Relaxed structures from a DFT study of one Ar atom in amorphous HfO2

They can include metastable forms, forms that only their symmetry keeps from distorting, and reference structures, such as a clean host or a free molecule. Many lattices were held, and may come from another functional. Learned potentials proposed many of the starting structures, and made any amorphous part.

A cell of the film with one added Ar (1 Ar, 36 Hf and 72 O atoms), relaxed in r2SCAN+rVV10:
109
Lattice="10.5653 0.1429 -0.1577 0.1421 10.8623 -0.1032 -0.16 -0.1012 11.0849" pbc="T T T"
O 4.554 1.384 0.115
Hf 7.592 8.893 0.086
Hf 10.571 6.447 0.203
Hf 1.497 9.479 0.276
Hf 5.65 5.813 0.434
O 8.541 10.699 0.361
O 7.01 2.319 0.588
O 0.338 0.373 0.657
O 10.475 4.34 0.998
O 6.205 7.695 1.111
Hf 8.457 3.648 1.228
Hf 2.105 3.985 1.308
O 0.318 8.284 1.338
O 3.98 4.705 1.353
Hf 4.262 10.741 1.369
Hf 5.216 2.896 1.606
O 6.205 10.234 1.575
Ar 3.028 7.509 1.652
O 6.581 4.539 1.89
O 2.263 10.343 2.012
O 9.206 1.961 2.104
O 9.715 6.376 2.052
O 8.213 8.941 2.165
Hf 7.801 0.382 2.307
O 3.624 1.723 2.337
Hf 0.469 0.933 2.607
O 1.824 5.444 2.721
O 1.278 2.88 2.915
O 6.417 1.844 2.972
O 5.301 6.48 3.035
Hf 9.908 8.111 3.036
Hf 6.266 8.48 3.102
O 4.407 9.381 3.103
O 8.629 4.271 3.198
O 9.809 10.668 3.258
O 4.476 3.718 3.514
Hf 0.033 4.655 3.501
Hf 3.648 5.568 3.803
O 7.737 7.067 3.802
Hf 6.853 5.196 3.897
O 1.26 8.672 4.101
O 7.24 10.512 4.099
O 1.666 0.768 4.226
Hf 3.018 2.394 4.323
Hf 2.832 9.927 4.259
O 0.112 6.294 4.609
O 4.179 0.665 4.764
Hf 6.222 1.514 4.955
O 2.442 4.321 5.031
O 9.528 8.512 5.045
O 10.45 3.687 5.092
O 3.115 7.186 5.231
O 5.967 8.125 5.249
O 6.78 3.53 5.265
O 5.152 5.503 5.333
Hf 9.084 10.542 5.259
O 8.227 5.43 5.599
O 8.185 1.594 5.668
Hf 1.144 7.46 5.812
O 4.596 2.683 5.872
Hf 7.852 7.459 5.888
Hf 8.736 3.552 6.134
O 10.458 0.44 6.304
O 2.847 10.151 6.33
O 2.228 2.068 6.45
Hf 4.688 7.244 6.627
Hf 1.351 3.882 6.705
O 8.02 9.468 6.669
O 5.888 0.499 6.791
Hf 3.937 0.96 6.895
Hf 5.492 4.207 6.904
O 1.335 5.925 7.246
O 6.497 6.408 7.308
O 0.67 8.734 7.318
O 10.134 3.731 7.596
O 8.974 7.051 7.641
O 4.069 5.342 7.715
Hf 1.305 10.756 7.723
O 5.34 8.88 7.772
O 7.317 4.018 8.029
Hf 6.87 10.209 8.115
O 3.25 7.699 8.205
O 5.008 2.536 8.343
O 2.976 0.688 8.698
O 2.126 3.777 8.694
Hf 10.089 8.296 8.715
O 7.483 1.1 9.005
O 0.189 1.402 8.987
Hf 2.506 5.93 9.021
Hf 7.796 5.97 8.96
O 8.606 9.61 9.17
O 0.518 9.905 9.525
O 9.698 5.272 9.641
Hf 4.606 8.32 9.621
Hf 6.723 2.831 9.7
Hf 0.17 3.352 9.739
Hf 3.466 2.341 9.763
O 6.35 7.105 9.851
Hf 9.318 0.594 10.015
O 1.036 7.431 10.049
O 6.06 9.735 10.007
O 8.988 2.666 10.386
O 3.953 6.484 10.379
O 8.857 7.425 10.415
O 4.975 3.683 10.569
O 7.269 4.772 10.65
O 1.53 5.103 10.793
O 1.807 2.496 10.937
O 3.37 9.466 10.885

A cell of the film with one added Ar (1 Ar, 36 Hf and 72 O atoms), relaxed in r2SCAN+rVV10:
109
Lattice="10.5653 0.1429 -0.1577 0.1421 10.8623 -0.1032 -0.16 -0.1012 11.0849" pbc="T T T"
O 1.822 2.621 -0.018
Hf 7.637 8.996 0.008
O 4.462 1.235 0.11
O 4.239 3.822 0.224
Hf 1.533 9.375 0.269
O 8.476 10.829 0.33
O 6.893 2.315 0.415
Hf 0.177 6.34 0.502
O 0.308 0.25 0.681
Hf 5.364 5.875 0.749
O 5.847 7.945 0.793
O 10.38 4.369 0.946
Ar 7.912 6.282 1.06
Hf 8.444 3.507 1.229
Hf 2.395 4.135 1.313
Hf 4.317 10.494 1.322
Hf 5.24 2.586 1.632
O 3.608 5.934 1.56
O 0.751 8.137 1.564
O 6.277 10.256 1.668
O 6.424 4.325 1.939
O 2.309 10.317 1.99
O 9.244 1.924 2.092
O 8.275 8.897 2.098
O 9.98 6.426 2.241
Hf 7.902 0.297 2.368
Hf 0.559 0.932 2.547
O 3.88 1.367 2.539
O 1.725 5.474 2.683
O 1.368 2.855 2.81
O 3.948 3.789 2.948
O 5.539 6.502 2.922
O 6.601 1.812 3.013
O 8.662 4.321 3.109
Hf 10.028 8.165 3.104
Hf 6.315 8.498 3.112
O 4.381 9.191 3.067
O 9.871 10.638 3.275
Hf 0.101 4.624 3.54
Hf 3.586 5.756 3.669
O 7.837 7.114 3.821
Hf 6.948 5.197 3.88
O 7.277 10.418 4.136
O 1.69 0.757 4.213
O 1.271 8.714 4.191
Hf 2.879 9.906 4.243
Hf 2.979 2.382 4.268
O 0.181 6.224 4.757
O 4.215 0.538 4.859
O 2.393 4.355 4.93
Hf 6.252 1.435 4.982
O 10.449 3.611 5.113
O 5.12 5.413 5.119
O 9.595 8.491 5.115
O 6.807 3.489 5.174
O 3.128 7.254 5.185
O 5.98 8.079 5.211
Hf 9.155 10.529 5.306
O 8.231 5.412 5.601
O 8.187 1.54 5.694
O 4.609 2.68 5.734
Hf 1.151 7.479 5.883
Hf 7.884 7.471 5.883
Hf 8.73 3.514 6.164
O 2.267 2.14 6.398
O 2.805 10.145 6.35
O -0.089 0.334 6.526
Hf 4.66 7.235 6.602
O 7.992 9.478 6.623
Hf 1.354 3.934 6.697
Hf 5.451 4.219 6.795
O 5.853 0.635 6.92
Hf 3.861 0.951 6.875
O 6.38 6.253 7.241
O 1.322 5.952 7.309
O 0.644 8.72 7.388
O 3.934 5.3 7.479
O 10.123 3.827 7.643
O 8.901 7.063 7.666
O 5.407 8.821 7.734
O 7.328 3.885 7.847
Hf 1.295 10.702 7.792
Hf 6.875 10.202 8.102
O 3.324 7.688 8.21
O 4.912 2.735 8.554
O 2.936 0.67 8.696
O 2.09 3.75 8.711
O 7.644 1.105 8.846
Hf 10.072 8.207 8.812
Hf 7.686 5.835 8.859
Hf 2.551 5.928 9.006
O 0.237 1.44 9.056
O 8.592 9.619 9.154
Hf 6.736 2.734 9.54
O 0.494 9.865 9.541
Hf 4.765 8.252 9.648
O 6.786 7.406 9.662
Hf 0.136 3.449 9.837
O 9.545 5.439 9.775
Hf 3.275 2.289 9.878
Hf 9.363 0.579 9.984
O 6.02 9.879 9.978
O 4.229 6.308 10.131
O 1.168 7.405 10.05
O 6.699 4.665 10.286
O 8.941 2.698 10.372
O 1.546 5.08 10.748
O 9.281 7.858 10.725
O 3.354 9.262 10.863

A cell of the film with one added Ar (1 Ar, 36 Hf and 72 O atoms), relaxed in r2SCAN+rVV10:
109
Lattice="10.5653 0.1429 -0.1577 0.1421 10.8623 -0.1032 -0.16 -0.1012 11.0849" pbc="T T T"
O 1.903 2.63 0.018
Hf 7.624 8.96 0.015
O 4.429 1.197 0.23
O 4.245 3.857 0.33
Hf 1.535 9.315 0.294
O 8.52 10.796 0.328
Hf 0.079 6.245 0.448
O 6.962 2.334 0.525
O 0.376 0.22 0.69
Hf 5.404 5.898 0.817
O 10.446 4.343 0.947
O 6.206 7.772 0.986
Hf 8.443 3.628 1.256
Hf 2.397 4.2 1.282
O 0.452 8.119 1.425
Hf 4.295 10.495 1.408
O 3.593 6.019 1.572
Hf 5.23 2.587 1.681
O 6.26 10.239 1.7
O 6.442 4.377 1.963
O 2.278 10.192 2.03
O 9.271 1.955 2.071
O 9.607 6.296 2.051
O 8.308 8.933 2.085
Hf 7.932 0.347 2.341
Hf 0.55 0.897 2.565
O 3.895 1.314 2.637
O 1.62 5.578 2.636
O 1.28 2.862 2.772
O 4.313 8.914 2.842
O 3.87 3.842 2.932
O 5.509 6.475 2.939
O 6.616 1.809 3.05
Hf 9.876 7.995 3.041
Hf 6.331 8.498 3.081
O 8.612 4.244 3.218
O 9.884 10.718 3.307
Hf 0.049 4.604 3.479
Hf 3.544 5.817 3.631
Hf 6.902 5.208 3.832
O 7.846 7.087 3.813
O 1.178 8.536 4.033
Hf 2.867 9.662 4.107
O 7.371 10.36 4.103
O 1.799 0.656 4.17
Hf 2.788 2.473 4.205
O 10.551 6.356 4.525
O 2.287 4.417 4.914
O 4.651 10.476 4.875
Hf 6.271 1.228 4.971
O 4.461 2.043 5.11
O 10.361 3.65 5.094
O 5.084 5.455 5.054
O 3.096 7.381 5.135
O 9.575 8.511 5.092
O 6 8.095 5.176
Hf 9.213 10.531 5.302
O 6.666 3.41 5.36
O 8.211 1.529 5.663
O 7.907 5.392 5.72
Hf 1.048 7.464 5.812
Hf 7.867 7.554 5.891
Hf 8.695 3.443 6.172
O 2.168 2.065 6.28
O 2.58 9.969 6.255
O 10.434 0.514 6.469
Hf 3.806 0.62 6.565
Hf 4.57 7.56 6.598
Hf 1.288 3.863 6.7
Hf 5.954 4.864 6.728
O 7.94 9.546 6.655
O 5.795 0.823 7.02
Ar 4.189 3.259 7.21
O 1.404 5.926 7.214
O 6.463 6.726 7.287
O 0.563 8.7 7.332
O 10.12 3.655 7.617
O 4.215 5.728 7.557
O 8.975 7.034 7.638
O 5.197 9.176 7.701
Hf 1.319 10.682 7.799
O 7.431 4.161 8.041
Hf 6.862 10.353 8.148
O 3.187 7.871 8.265
O 3.027 0.67 8.541
O 2.115 3.782 8.687
O 7.785 1.17 8.811
Hf 10.081 8.245 8.768
Hf 2.595 5.995 8.985
O 0.361 1.398 9.111
Hf 7.854 6.047 9.132
O 8.611 9.609 9.19
O 5.19 2.647 9.332
Hf 4.688 8.375 9.597
O 0.544 9.836 9.555
Hf 7.044 2.838 9.655
O 9.716 5.295 9.676
O 6.598 7.515 9.65
Hf 0.256 3.386 9.845
Hf 3.363 2.157 9.915
Hf 9.432 0.567 10.018
O 6.028 9.925 10.014
O 1.081 7.402 10.058
O 4.2 6.439 10.209
O 9.079 2.628 10.467
O 8.945 7.442 10.497
O 7.156 4.791 10.671
O 1.591 5.113 10.724
O 3.367 9.262 10.918

A cell of the film with one added Ar (1 Ar, 36 Hf and 72 O atoms), relaxed in r2SCAN+rVV10:
109
Lattice="10.5653 0.1429 -0.1577 0.1421 10.8623 -0.1032 -0.16 -0.1012 11.0849" pbc="T T T"
Hf 7.539 9.023 0.036
O 4.195 1.277 0.089
O 6.833 2.505 0.237
O 1.644 2.63 0.211
O 4.212 4.001 0.29
Hf 10.548 6.427 0.312
Hf 1.495 9.287 0.307
O 8.496 10.841 0.31
O 0.331 0.184 0.669
Hf 5.271 5.961 0.879
O 10.395 4.39 0.966
O 6.179 7.788 1.023
Hf 8.397 3.7 1.257
Hf 2.375 4.231 1.32
Hf 4.294 10.557 1.347
Hf 5.2 2.665 1.492
O 0.457 8.114 1.498
O 3.499 6.11 1.627
O 6.261 10.258 1.592
O 6.436 4.45 1.91
O 9.255 1.959 1.986
O 2.266 10.274 2.016
O 9.595 6.327 2.11
O 8.288 8.966 2.105
Hf 7.931 0.349 2.361
Hf 0.536 0.998 2.516
O 3.891 1.424 2.528
O 1.638 5.535 2.735
O 6.559 1.818 2.875
O 1.39 2.897 2.851
O 3.958 3.834 2.947
O 5.431 6.511 2.983
O 4.35 9.161 2.985
Hf 9.861 8.02 3.079
Hf 6.32 8.539 3.09
O 8.622 4.237 3.231
O 9.884 10.722 3.295
Hf 0.056 4.552 3.486
Hf 3.545 5.748 3.72
Hf 6.886 5.244 3.833
O 7.799 7.136 3.843
O 1.203 8.543 4.09
Hf 2.752 9.806 4.087
O 7.239 10.396 4.081
O 1.681 0.757 4.189
Hf 3.029 2.358 4.277
O 10.555 6.295 4.551
O 4.211 0.433 4.77
Hf 6.222 1.492 4.904
O 6.724 3.501 4.947
O 2.467 4.285 4.995
O 9.564 8.49 5.109
O -0.005 3.415 5.219
O 5.151 5.536 5.158
O 3.049 7.187 5.185
O 5.914 8.179 5.182
O 8.249 1.566 5.275
Hf 9.097 10.508 5.271
O 7.977 5.363 5.722
O 4.649 2.621 5.817
Hf 1.069 7.345 5.828
Hf 7.797 7.504 5.915
Hf 8.726 3.443 5.959
O 2.673 9.95 6.176
O 2.325 1.934 6.49
Hf 4.632 7.334 6.539
O 7.924 9.48 6.633
O 10.217 0.423 6.652
Hf 3.9 0.609 6.738
Hf 1.404 3.768 6.699
Hf 5.773 4.416 6.749
O 5.926 0.65 6.867
O 6.37 6.559 7.248
O 1.358 5.803 7.283
O 7.37 3.135 7.41
O 0.624 8.567 7.366
O 4.023 5.213 7.52
O 10.159 3.602 7.577
O 5.166 9.123 7.628
O 8.847 7.068 7.664
Hf 1.306 10.508 7.701
O 3.247 7.65 8.14
Hf 6.875 10.26 8.144
O 3.023 0.24 8.613
Ar 4.827 2.477 8.747
O 2.148 3.585 8.779
O 6.293 4.667 8.835
Hf 10.069 8.141 8.808
O 7.672 1.071 8.967
Hf 2.709 5.822 8.951
Hf 7.661 6.138 9.121
O 0.679 1.33 9.204
O 8.607 9.563 9.186
Hf 7.341 3.016 9.503
O 9.764 5.468 9.51
Hf 4.596 8.431 9.519
O 0.506 9.787 9.52
O 6.517 7.644 9.631
Hf 0.192 3.581 9.78
Hf 2.6 1.812 9.872
Hf 9.418 0.505 9.998
O 5.93 9.976 9.99
O 4.179 6.509 10.216
O 1.05 7.424 10.168
O 9.165 2.627 10.323
O 8.872 7.491 10.57
O 1.533 5.083 10.711
O 7.673 4.835 10.801
O 3.325 9.263 10.933

A cell of the film (36 Hf and 72 O atoms), relaxed in r2SCAN+rVV10:
108
Lattice="10.5653 0.1429 -0.1577 0.1421 10.8623 -0.1032 -0.16 -0.1012 11.0849" pbc="T T T"
O 3.531 9.479 -0.131
O 4.538 1.351 0.111
Hf 7.613 8.905 0.091
Hf 10.587 6.448 0.221
Hf 1.515 9.46 0.281
O 8.54 10.712 0.371
Hf 5.617 5.836 0.5
O 7.012 2.31 0.591
O 0.338 0.353 0.665
O 10.474 4.363 1.021
O 6.238 7.713 1.105
Hf 8.454 3.656 1.227
Hf 2.105 4.012 1.287
O 3.976 4.687 1.354
O 0.461 8.213 1.386
Hf 4.263 10.71 1.382
Hf 5.215 2.877 1.603
O 6.208 10.236 1.617
O 6.578 4.519 1.9
O 2.258 10.338 2.02
O 9.217 1.973 2.106
O 9.688 6.397 2.054
O 8.245 8.944 2.168
Hf 7.815 0.391 2.321
O 3.647 1.695 2.352
Hf 0.48 0.95 2.602
O 1.842 5.579 2.624
O 1.309 2.919 2.898
O 5.254 6.477 2.935
O 6.433 1.852 2.983
Hf 9.943 8.122 3.038
Hf 6.256 8.483 3.091
O 4.35 9.286 3.053
O 8.643 4.288 3.2
O 9.825 10.682 3.26
O 4.475 3.734 3.505
Hf 0.048 4.681 3.477
Hf 3.625 5.599 3.76
O 7.672 7.051 3.802
Hf 6.837 5.179 3.89
O 1.248 8.693 4.133
O 7.249 10.511 4.107
O 1.678 0.784 4.215
Hf 2.83 9.924 4.242
Hf 3.036 2.404 4.311
O 0.128 6.309 4.595
O 4.193 0.644 4.755
Hf 6.231 1.507 4.961
O 2.411 4.345 4.979
O 9.497 8.502 5.032
O 10.456 3.698 5.07
O 3.111 7.189 5.231
O 5.944 8.145 5.245
O 6.785 3.531 5.267
O 5.152 5.52 5.306
Hf 9.09 10.537 5.265
O 8.23 5.436 5.594
O 8.194 1.594 5.666
Hf 1.153 7.46 5.822
O 4.602 2.682 5.858
Hf 7.831 7.457 5.885
Hf 8.749 3.559 6.112
O 10.467 0.438 6.302
O 2.841 10.151 6.324
O 2.243 2.088 6.426
Hf 4.686 7.252 6.628
Hf 1.358 3.891 6.685
O 8.02 9.471 6.68
O 5.885 0.5 6.801
Hf 3.931 0.957 6.884
Hf 5.494 4.217 6.894
O 1.338 5.927 7.252
O 6.485 6.397 7.298
O 0.658 8.729 7.319
O 10.142 3.737 7.578
O 4.067 5.343 7.715
O 8.948 7.054 7.651
Hf 1.303 10.743 7.729
O 5.349 8.868 7.787
O 7.309 4.023 8.035
Hf 6.865 10.21 8.126
O 3.259 7.692 8.228
O 5.002 2.544 8.338
O 2.974 0.678 8.69
O 2.13 3.767 8.678
Hf 10.078 8.289 8.72
O 7.481 1.102 9.018
O 0.189 1.398 8.983
Hf 2.51 5.928 9.031
Hf 7.782 5.954 8.971
O 8.6 9.61 9.186
O 0.517 9.896 9.53
O 9.684 5.273 9.646
Hf 4.618 8.295 9.647
Hf 6.712 2.836 9.706
Hf 0.172 3.361 9.718
Hf 3.465 2.331 9.763
O 6.325 7.073 9.853
Hf 9.324 0.6 10.02
O 1.03 7.422 10.04
O 6.054 9.729 10.026
O 9.003 2.67 10.395
O 8.872 7.439 10.442
O 3.9 6.505 10.47
O 4.963 3.664 10.581
O 7.259 4.765 10.668
O 1.506 5.08 10.753
O 1.806 2.5 10.938

A cell of the film (36 Hf and 72 O atoms), relaxed in r2SCAN+rVV10:
108
Lattice="10.5653 0.1429 -0.1577 0.1421 10.8623 -0.1032 -0.16 -0.1012 11.0849" pbc="T T T"
O 1.906 2.614 -0.038
Hf 7.629 8.934 0.025
O 4.517 1.252 0.112
O 4.288 3.858 0.231
Hf 10.633 6.391 0.284
Hf 1.527 9.347 0.308
O 8.49 10.779 0.342
O 6.92 2.357 0.45
O 0.337 0.247 0.682
Hf 5.431 5.905 0.817
O 10.44 4.315 0.953
O 6.166 7.793 1.011
Hf 8.43 3.658 1.187
Hf 2.404 4.169 1.292
Hf 4.304 10.541 1.344
O 0.499 8.125 1.463
Hf 5.252 2.625 1.637
O 3.632 5.94 1.582
O 6.253 10.253 1.668
O 6.472 4.422 1.947
O 9.221 1.971 2.013
O 9.611 6.321 2.04
O 2.287 10.271 2.016
O 8.288 8.945 2.125
Hf 7.89 0.35 2.355
Hf 0.513 0.971 2.544
O 3.837 1.413 2.495
O 1.647 5.542 2.613
O 1.377 2.881 2.811
O 6.563 1.847 3.04
O 3.966 3.81 2.959
O 5.495 6.492 3.004
O 4.374 9.182 3.05
Hf 9.904 8.01 3.056
Hf 6.331 8.499 3.103
O 8.63 4.244 3.158
O 9.839 10.756 3.298
Hf 0.06 4.586 3.46
Hf 3.57 5.762 3.683
O 7.834 7.124 3.819
Hf 6.944 5.214 3.906
O 1.223 8.675 4.116
O 7.273 10.455 4.144
O 1.686 0.765 4.185
Hf 2.828 9.875 4.196
Hf 2.984 2.385 4.256
O 0.105 6.252 4.594
O 4.214 0.545 4.812
O 2.4 4.372 4.909
Hf 6.263 1.463 5.015
O 10.464 3.653 5.08
O 9.571 8.492 5.097
O 6.809 3.518 5.241
O 5.11 5.428 5.173
O 3.094 7.264 5.181
O 5.985 8.076 5.23
Hf 9.147 10.537 5.289
O 8.248 5.441 5.603
O 8.2 1.565 5.726
O 4.618 2.681 5.785
Hf 1.09 7.463 5.816
Hf 7.867 7.477 5.911
Hf 8.761 3.544 6.162
O 2.779 10.13 6.31
O 2.27 2.119 6.366
O -0.083 0.305 6.53
Hf 4.656 7.233 6.585
Hf 1.385 3.919 6.675
O 7.994 9.483 6.659
Hf 3.851 0.898 6.82
O 5.85 0.648 6.947
Hf 5.496 4.241 6.858
O 1.316 5.944 7.257
O 6.395 6.295 7.295
O 0.645 8.7 7.357
O 3.946 5.316 7.508
O 10.19 3.728 7.601
O 8.924 7.053 7.669
O 5.334 8.897 7.697
Hf 1.304 10.691 7.789
O 7.404 3.999 7.932
Hf 6.864 10.205 8.128
O 3.283 7.688 8.191
O 5.036 2.864 8.642
O 2.974 0.693 8.673
O 2.139 3.741 8.688
Hf 10.092 8.226 8.779
O 7.628 1.096 8.889
Hf 2.561 5.915 9.001
Hf 7.765 5.956 9.002
O 0.256 1.382 9.051
O 8.609 9.593 9.193
Hf 6.881 2.791 9.575
Hf 4.699 8.283 9.579
O 0.521 9.84 9.562
O 9.655 5.279 9.687
O 6.609 7.433 9.667
Hf 0.205 3.376 9.796
Hf 3.371 2.308 9.868
Hf 9.373 0.561 10.02
O 6.009 9.847 10.007
O 1.093 7.396 10.071
O 4.205 6.364 10.191
O 8.986 2.661 10.365
O 8.979 7.476 10.519
O 7.041 4.734 10.566
O 1.564 5.075 10.731
O 3.367 9.231 10.921

A cell of the film with one added Ar (1 Ar, 36 Hf and 72 O atoms), relaxed in r2SCAN+rVV10:
109
Lattice="10.7145 0.1973 -0.1359 0.1943 10.854 0.1814 -0.1322 0.1813 10.7208" pbc="T T T"
Hf 9.202 7.85 0.035
Hf 1.389 1.142 0.066
Hf 9.935 4.349 0.097
Ar 4.741 1.44 0.339
O 10.15 2.333 0.364
O 3.948 3.985 0.432
O 5.778 5.947 0.399
O 2.397 8.353 0.383
Hf 6.563 9.305 0.485
O 8.074 4.621 0.597
O 8.53 9.52 0.959
O 2.957 10.694 1.038
O 0.242 7.607 1.23
Hf 4.124 7.075 1.292
O 0.331 10.635 1.31
O 2.339 6.164 1.656
O 8.612 6.83 1.68
O 8.507 0.946 1.784
O 1.596 2.253 1.758
Hf 2.466 4.139 1.773
O 0.084 4.771 1.939
O 6.301 7.936 1.943
O 6.298 3.671 2.013
Hf 1.572 9.129 2.101
O 6.248 10.518 2.147
Hf 6.879 5.825 2.273
Hf 10.326 1.738 2.494
O 3.615 8.614 2.547
Hf 6.91 1.871 2.571
O 4.726 5.845 2.794
Hf 4.159 10.619 2.802
Hf 10.233 6.637 2.907
O 4.595 1.647 2.982
O 8.725 2.845 3.139
O 2.341 10.6 3.618
O 0.583 8.172 3.673
O 3.06 3.976 3.782
O 8.27 5.412 3.803
Hf 6.857 9.018 3.752
O 6.315 7.001 4.122
O 10.617 11.042 4.068
O 8.8 7.889 4.162
O 0.459 2.501 4.288
O 8.179 10.463 4.316
O 6.52 1.977 4.538
O 0.168 5.151 4.467
O 5.22 9.979 4.479
Hf 4.487 2.603 4.726
Hf 9.394 3.968 4.695
Hf 4.475 6.148 4.814
Hf 10.033 9.285 4.936
Hf 1.375 0.506 5.147
O 5.323 4.317 5.248
O 2.656 2.083 5.424
Hf 1.692 3.998 5.429
O 3.76 7.946 5.495
Hf 7.675 6.677 5.626
Hf 7.637 0.821 5.704
O 9.105 2.146 5.683
O 2.579 5.812 5.671
O 6.975 8.69 5.878
O 10.708 7.374 6.24
O 1.023 9.495 6.288
O 8.348 4.864 6.386
O 10.699 4.126 6.507
O 5.925 6.256 6.497
Hf 4.807 9.371 6.472
O 3.285 10.741 6.494
O 4.847 2.206 6.794
Hf 1.99 7.444 6.798
O 9.203 10.226 6.763
O 0.678 1.204 7.027
O 6.521 10.827 7.157
O 2.527 3.586 7.303
Hf 5.935 4.279 7.287
O 7.457 2.399 7.525
O 8.497 7.284 7.479
Hf 2.843 1.562 7.604
Hf 9.652 2.63 7.56
Hf 10.051 5.914 7.644
O 3.501 8.373 7.902
O 4.31 5.405 8.021
Hf 7.717 9.106 7.974
O 5.824 8.523 8.053
Hf 0.198 10.089 8.202
O 1.424 5.93 8.252
Hf 5.959 1.386 8.533
O 4.175 0.27 8.701
O 9.647 4.177 8.801
O 1.226 8.419 8.803
O 9.836 1.13 8.927
O 6.681 5.248 8.935
O 5.089 3.231 8.989
Hf 5.335 6.859 9.093
Hf 2.904 4.431 9.158
O 9.458 9.434 9.245
O 1.771 10.923 9.244
O 2.324 2.427 9.477
Hf 3.125 9.475 9.517
O 7.172 10.686 9.638
O 10.026 6.515 9.71
O 7.246 7.978 9.907
O 3.357 6.543 9.992
O 7.153 2.201 10.32
Hf 1.338 6.823 10.359
O 1.315 4.7 10.543
O 4.745 8.649 10.486
Hf 8.64 0.719 10.584
Hf 6.123 4.092 10.62

A cell of the film with one added Ar (1 Ar, 36 Hf and 72 O atoms), relaxed in r2SCAN+rVV10:
109
Lattice="10.7145 0.1973 -0.1359 0.1943 10.854 0.1814 -0.1322 0.1813 10.7208" pbc="T T T"
Hf 9.701 4.567 0.079
O 9.817 2.452 0.31
Hf 6.475 9.373 0.331
O 7.798 4.428 0.387
O 5.673 5.95 0.436
O 2.382 8.562 0.362
O 3.765 3.951 0.471
Ar 3.588 0.847 0.679
O 8.489 9.634 0.787
O 0.167 7.709 1.163
O 8.823 6.398 1.314
Hf 4.031 7.038 1.283
O 0.456 10.698 1.323
O 1.341 2.245 1.572
O 2.204 6.239 1.71
O 6.654 7.881 1.73
O 8.452 0.942 1.766
Hf 2.172 4.114 1.775
O 0.058 4.601 1.922
O 6.258 3.773 2.126
O 6.12 10.32 2.059
Hf 6.974 5.792 2.153
Hf 1.544 9.11 2.2
Hf 10.337 1.599 2.505
O 3.635 8.686 2.463
Hf 6.966 1.932 2.736
Hf 10.396 6.597 2.792
O 4.901 1.503 2.914
O 4.672 5.968 2.864
O 8.813 2.886 3.116
Hf 4.394 10.397 3.288
O 9.121 8.203 3.366
O 2.303 10.684 3.355
O 2.894 3.517 3.546
Hf 7.233 8.996 3.46
O 8.608 5.572 3.745
O 0.851 8.011 3.729
O 6.551 6.997 4.019
O 7.749 10.948 4.149
O 10.617 10.886 4.095
O 0.542 2.292 4.251
O 0.483 5.089 4.318
O 5.592 9.368 4.548
Hf 9.679 3.957 4.596
Hf 4.391 2.342 4.664
O 6.495 2.385 4.728
Hf 4.551 6.323 4.813
O 3.82 0.277 4.936
Hf 10.095 9.082 4.984
Hf 1.502 0.451 5.11
O 4.364 4.282 5.316
Hf 1.971 4.09 5.385
O 2.577 5.992 5.543
O 3.67 8.096 5.497
O 8.08 8.594 5.549
O 9.146 2.245 5.642
Hf 7.773 6.504 5.594
Hf 7.612 0.99 5.738
O 2.558 2.104 5.719
O 8.765 4.863 6.248
O 6.046 5.761 6.166
O 10.7 7.377 6.153
O 1.085 9.456 6.237
Hf 4.717 9.544 6.469
O 0.295 3.846 6.614
O 9.268 10.405 6.742
O 4.86 2.098 6.835
Hf 2.048 7.502 6.783
O 6.483 10.688 7.015
O 0.645 1.137 7.066
O 3.046 10.565 7.234
Hf 5.094 4.244 7.282
O 2.904 3.747 7.367
O 6.03 8.18 7.426
Hf 9.749 2.638 7.494
O 8.465 7.079 7.504
Hf 10.098 5.868 7.602
O 7.655 2.106 7.682
Hf 2.824 1.662 7.769
Hf 7.843 9.043 7.759
O 4.021 5.781 7.9
O 3.731 8.266 7.977
O 1.398 5.999 8.237
Hf 0.239 10.147 8.168
Hf 5.929 1.384 8.518
O 1.342 8.48 8.695
O 9.683 4.187 8.785
O 6.201 5.12 8.883
O 4.263 0.298 8.969
O 9.849 1.147 9.023
Hf 5.286 6.979 9.025
O 4.714 3.087 9.078
O 9.522 9.266 9.056
Hf 2.731 4.578 9.244
O 1.883 2.636 9.336
Hf 3.133 9.537 9.37
O 7.206 10.654 9.468
O 1.711 10.96 9.482
O 9.98 6.597 9.649
O 7.163 8.028 9.717
O 3.259 6.558 10.071
Hf 1.256 6.998 10.331
O 4.7 8.618 10.418
Hf 8.383 0.912 10.542
O 6.655 2.044 10.476
O 1.17 4.87 10.524
Hf 0.723 1.529 10.552
Hf 5.762 4.046 10.678
Hf 8.962 8.092 10.688
